Relaxed structures: Fm-3m NaF(100) on P4/nmm BaZrN2(001)

8 cells of NaF(100) on 5 of BaZrN2(001), with [010] along [120]; the film is strained by +2.4% and +2.4% in the plane and −0.6% along its normal. The learned potential PET-MAD placed the film on the substrate, for up to three pairs of terminations. DFT then relaxed up to 6 Å on each side of the interface, with the rest of the substrate held and the rest of the film rigid, and the same atoms of each slab alone.

The interface (30 Ba, 64 F, 60 N, 64 Na and 30 Zr atoms), relaxed in r2SCAN+rVV10:
248
Lattice="4.1627 8.3253 0 -8.3253 4.1627 0 0 0 56" pbc="T T F"
Ba -4.155 2.078 7.271
Ba 0.007 2.078 7.271
Ba -4.155 6.241 7.271
Ba 0.008 6.241 7.271
Ba -4.155 10.404 7.271
N -6.248 4.157 7.619
N -2.086 4.157 7.619
N 2.077 4.157 7.619
N -2.085 8.32 7.619
N 2.077 8.32 7.619
Zr -6.243 4.161 9.595
Zr -2.081 4.161 9.595
Zr -6.243 8.323 9.595
Zr -2.081 8.323 9.595
Zr 2.082 8.323 9.595
N -2.082 2.079 10.332
N -4.16 4.159 10.329
N 0.002 4.159 10.329
N -6.244 6.242 10.332
N -2.082 6.242 10.332
N 2.081 6.242 10.332
N -4.16 8.322 10.329
N 0.002 8.322 10.329
N -2.082 10.404 10.332
N -4.16 12.485 10.329
Zr -4.163 2.081 11.052
Zr 0 2.081 11.052
Zr -4.163 6.244 11.052
Zr 0 6.244 11.052
Zr -4.163 10.406 11.052
N -4.163 2.081 13.042
N 0 2.081 13.042
N -4.163 6.244 13.042
N 0 6.244 13.042
N -4.163 10.407 13.042
Ba -6.244 4.163 13.225
Ba -2.081 4.163 13.225
Ba 2.081 4.163 13.225
Ba -2.081 8.325 13.225
Ba 2.081 8.325 13.225
Ba -4.163 2.081 15.769
Ba 0 2.081 15.769
Ba -4.163 6.244 15.769
Ba 0 6.244 15.769
Ba -4.163 10.407 15.769
N -6.244 4.163 15.952
N -2.081 4.163 15.952
N 2.081 4.163 15.952
N -2.081 8.325 15.952
N 2.081 8.325 15.952
Zr -6.244 4.163 17.944
Zr -2.081 4.163 17.944
Zr 2.081 4.163 17.944
Zr -2.081 8.325 17.944
Zr 2.081 8.325 17.944
N 0 0 18.678
N -2.081 2.081 18.678
N -4.163 4.163 18.678
N 0 4.163 18.678
N -6.244 6.244 18.678
N -2.081 6.244 18.678
N 2.081 6.244 18.678
N -4.163 8.325 18.678
N 0 8.325 18.678
N -2.081 10.407 18.678
Zr -4.163 2.081 19.412
Zr 0 2.081 19.412
Zr -4.163 6.244 19.412
Zr 0 6.244 19.412
Zr -4.163 10.407 19.412
N -4.163 2.081 21.403
N 0 2.081 21.403
N -4.163 6.244 21.403
N 0 6.244 21.403
N -4.163 10.407 21.403
Ba -6.244 4.163 21.586
Ba -2.081 4.163 21.586
Ba 2.081 4.163 21.586
Ba -2.081 8.325 21.586
Ba 2.081 8.325 21.586
Ba -4.163 2.081 24.131
Ba 0 2.081 24.131
Ba -4.163 6.244 24.131
Ba 0 6.244 24.131
Ba -4.163 10.407 24.131
N -6.244 4.163 24.314
N -2.081 4.163 24.314
N 2.081 4.163 24.314
N -2.081 8.325 24.314
N 2.081 8.325 24.314
Zr -6.241 4.168 26.302
Zr -2.087 4.171 26.304
Zr -6.241 8.328 26.304
Zr -2.076 8.316 26.304
Zr 2.084 8.32 26.301
N -2.083 2.084 27.029
N -0.002 4.162 27.017
N -6.249 6.245 27.04
N -2.079 6.244 27.049
N 2.091 6.246 27.049
N -4.159 8.33 27.021
N 0.007 8.32 27.046
N -2.075 10.404 27.023
N -8.322 4.165 27.053
N -4.165 4.166 27.056
Zr -0.009 2.097 27.769
Zr 0.006 6.227 27.786
Zr -4.166 6.264 27.789
Zr -4.141 10.398 27.776
Zr 0 10.402 27.761
N 0.017 10.372 29.746
N -0.055 2.063 29.755
N 0.091 6.234 29.758
N -4.261 6.263 29.756
N -4.116 10.452 29.76
Ba -6.294 4.264 29.905
Ba 2.13 8.258 29.86
Ba -2.175 4.035 30.005
Ba -1.945 8.405 30.041
Ba 2.098 4.197 30.054
Na -0.4 1.839 32.359
Na -3.855 10.864 32.369
F 2.437 8.044 32.549
F -6.697 4.706 32.584
F -2.491 2.932 32.664
F 0.577 3.889 32.692
Na 1.288 6.044 32.686
F -4.891 8.849 32.709
Na 0.388 9.179 32.676
F -1.769 9.911 32.695
Na -4.635 3.705 32.787
Na -5.622 6.718 32.787
F -0.721 7.118 32.883
Na -1.48 4.991 32.956
F -3.593 5.749 32.985
Na -2.834 7.865 33.002
F -0.527 1.724 34.925
Na -6.846 4.769 34.942
Na 2.556 8.012 34.907
F -3.756 11.057 34.932
Na -2.576 2.773 34.998
F -4.736 3.736 35.026
Na 0.519 3.783 34.996
F 1.467 5.939 34.984
F -5.77 6.859 35.032
Na -4.822 9.017 35.011
F 0.472 9.081 34.978
Na -1.682 10.036 35.004
F -1.549 4.857 35.126
Na -0.581 7.009 35.105
Na -3.691 5.82 35.16
F -2.723 7.965 35.151
Na -0.559 1.715 37.268
F -2.636 2.762 37.294
Na -4.744 3.774 37.306
F 0.485 3.796 37.295
F -6.824 4.818 37.273
Na -1.589 4.838 37.342
Na 1.5 5.901 37.291
Na -5.786 6.904 37.307
F -0.571 6.95 37.333
F 2.545 7.979 37.26
F -4.769 9.008 37.3
Na 0.474 9.031 37.289
F -1.631 10.044 37.298
Na -3.719 11.082 37.271
F -3.7 5.86 37.357
Na -2.68 7.973 37.352
F -0.575 1.718 39.578
Na -2.656 2.759 39.578
F -4.738 3.8 39.578
Na 0.466 3.8 39.578
Na -6.819 4.84 39.578
F -1.616 4.84 39.578
Na -3.697 5.881 39.578
F 1.506 5.881 39.578
F -5.778 6.922 39.578
Na -0.575 6.922 39.578
F -2.656 7.962 39.578
Na 2.547 7.962 39.578
Na -4.738 9.003 39.578
F 0.466 9.003 39.578
Na -1.616 10.044 39.578
F -3.697 11.084 39.578
Na -0.575 1.718 41.837
F -2.656 2.759 41.837
Na -4.738 3.8 41.837
F 0.466 3.8 41.837
F -6.819 4.84 41.837
Na -1.616 4.84 41.837
F -3.697 5.881 41.837
Na 1.506 5.881 41.837
Na -5.778 6.922 41.837
F -0.575 6.922 41.837
Na -2.656 7.962 41.837
F 2.547 7.962 41.837
F -4.738 9.003 41.837
Na 0.466 9.003 41.837
F -1.616 10.044 41.837
Na -3.697 11.084 41.837
F -0.575 1.718 44.096
Na -2.656 2.759 44.096
F -4.738 3.8 44.096
Na 0.466 3.8 44.096
Na -6.819 4.84 44.096
F -1.616 4.84 44.096
Na -3.697 5.881 44.096
F 1.506 5.881 44.096
F -5.778 6.922 44.096
Na -0.575 6.922 44.096
F -2.656 7.962 44.096
Na 2.547 7.962 44.096
Na -4.738 9.003 44.096
F 0.466 9.003 44.096
Na -1.616 10.044 44.096
F -3.697 11.084 44.096
Na -0.569 1.722 46.372
F -2.65 2.763 46.368
Na -4.731 3.804 46.372
F 0.472 3.804 46.368
F -6.813 4.845 46.368
Na -1.609 4.844 46.372
F -3.691 5.885 46.368
Na 1.513 5.885 46.372
Na -5.772 6.926 46.372
F -0.569 6.926 46.368
Na -2.65 7.966 46.372
F 2.553 7.967 46.368
F -4.732 9.007 46.368
Na 0.472 9.007 46.372
F -1.61 10.048 46.368
Na -3.69 11.088 46.372
Na -2.656 2.758 48.63
Na 0.466 3.799 48.63
Na -6.818 4.839 48.63
Na -3.696 5.88 48.63
Na -0.574 6.921 48.63
Na 2.548 7.961 48.63
Na -4.737 9.002 48.63
Na -1.615 10.043 48.63
F -0.574 1.719 48.662
F -4.736 3.8 48.662
F -1.614 4.841 48.662
F 1.508 5.881 48.662
F -5.777 6.922 48.662
F -2.655 7.963 48.662
F 0.467 9.003 48.662
F -3.696 11.085 48.662

The strained slab of Fm-3m NaF(100) alone (64 F and 64 Na atoms), relaxed in r2SCAN+rVV10:
128
Lattice="4.1627 8.3253 0 -8.3253 4.1627 0 0 0 30.24" pbc="T T F"
Na -0.569 1.719 7.19
F -2.65 2.758 7.159
Na -4.738 3.794 7.19
F 0.47 3.801 7.158
F -6.815 4.84 7.159
Na -1.614 4.839 7.188
F -3.693 5.88 7.156
Na 1.511 5.879 7.191
Na -5.774 6.92 7.19
F -0.57 6.922 7.158
Na -2.652 7.959 7.191
F 2.552 7.962 7.16
F -4.733 9.002 7.158
Na 0.472 9.003 7.192
F -1.61 10.044 7.16
Na -3.695 11.084 7.193
Na 0.47 3.801 9.449
F -0.57 1.723 9.455
Na -2.652 2.761 9.452
F -4.734 3.801 9.456
Na -6.814 4.842 9.452
F -1.613 4.843 9.455
Na -3.692 5.88 9.45
F 1.51 5.883 9.455
F -5.773 6.923 9.455
Na -0.57 6.923 9.451
F -2.651 7.964 9.454
Na 2.551 7.965 9.451
Na -4.733 9.002 9.451
F 0.471 9.006 9.457
Na -1.61 10.044 9.452
F -3.692 11.086 9.456
Na -0.569 1.72 11.727
F -2.651 2.761 11.728
Na -4.733 3.8 11.728
F 0.471 3.802 11.727
F -6.813 4.843 11.727
Na -1.61 4.841 11.728
F -3.691 5.884 11.727
Na 1.511 5.882 11.727
Na -5.774 6.923 11.727
F -0.568 6.926 11.727
Na -2.651 7.963 11.727
F 2.554 7.965 11.727
F -4.733 9.005 11.726
Na 0.471 9.004 11.729
F -1.611 10.046 11.728
Na -3.692 11.085 11.728
F -0.569 1.72 14
Na -2.651 2.761 14
F -4.732 3.802 14
Na 0.471 3.802 14
Na -6.813 4.842 14
F -1.61 4.842 14
Na -3.691 5.883 14
F 1.512 5.883 14
F -5.773 6.924 14
Na -0.569 6.924 14
F -2.651 7.964 14
Na 2.553 7.964 14
Na -4.732 9.005 14
F 0.471 9.005 14
Na -1.61 10.046 14
F -3.691 11.086 14
Na -0.569 1.72 16.259
F -2.651 2.761 16.259
Na -4.732 3.802 16.259
F 0.471 3.802 16.259
F -6.813 4.842 16.259
Na -1.61 4.842 16.259
F -3.691 5.883 16.259
Na 1.512 5.883 16.259
Na -5.773 6.924 16.259
F -0.569 6.924 16.259
Na -2.651 7.964 16.259
F 2.553 7.964 16.259
F -4.732 9.005 16.259
Na 0.471 9.005 16.259
F -1.61 10.046 16.259
Na -3.691 11.086 16.259
F -0.569 1.72 18.517
Na -2.651 2.761 18.517
F -4.732 3.802 18.517
Na 0.471 3.802 18.517
Na -6.813 4.842 18.517
F -1.61 4.842 18.517
Na -3.691 5.883 18.517
F 1.512 5.883 18.517
F -5.773 6.924 18.517
Na -0.569 6.924 18.517
F -2.651 7.964 18.517
Na 2.553 7.964 18.517
Na -4.732 9.005 18.517
F 0.471 9.005 18.517
Na -1.61 10.046 18.517
F -3.691 11.086 18.517
Na -0.563 1.724 20.793
F -2.644 2.765 20.79
Na -4.725 3.805 20.793
F 0.477 3.806 20.79
F -6.807 4.847 20.79
Na -1.603 4.846 20.793
F -3.685 5.887 20.79
Na 1.519 5.887 20.793
Na -5.766 6.928 20.793
F -0.563 6.928 20.79
Na -2.644 7.968 20.793
F 2.559 7.969 20.79
F -4.726 9.009 20.79
Na 0.478 9.009 20.793
F -1.604 10.05 20.79
Na -3.685 11.09 20.793
F -0.568 1.721 23.084
Na -2.65 2.76 23.052
F -4.731 3.802 23.084
Na 0.472 3.8 23.052
Na -6.812 4.841 23.052
F -1.609 4.843 23.084
Na -3.691 5.882 23.052
F 1.513 5.883 23.084
F -5.771 6.924 23.084
Na -0.569 6.923 23.052
F -2.649 7.965 23.084
Na 2.553 7.963 23.052
Na -4.731 9.004 23.052
F 0.473 9.005 23.084
Na -1.609 10.045 23.052
F -3.69 11.086 23.084
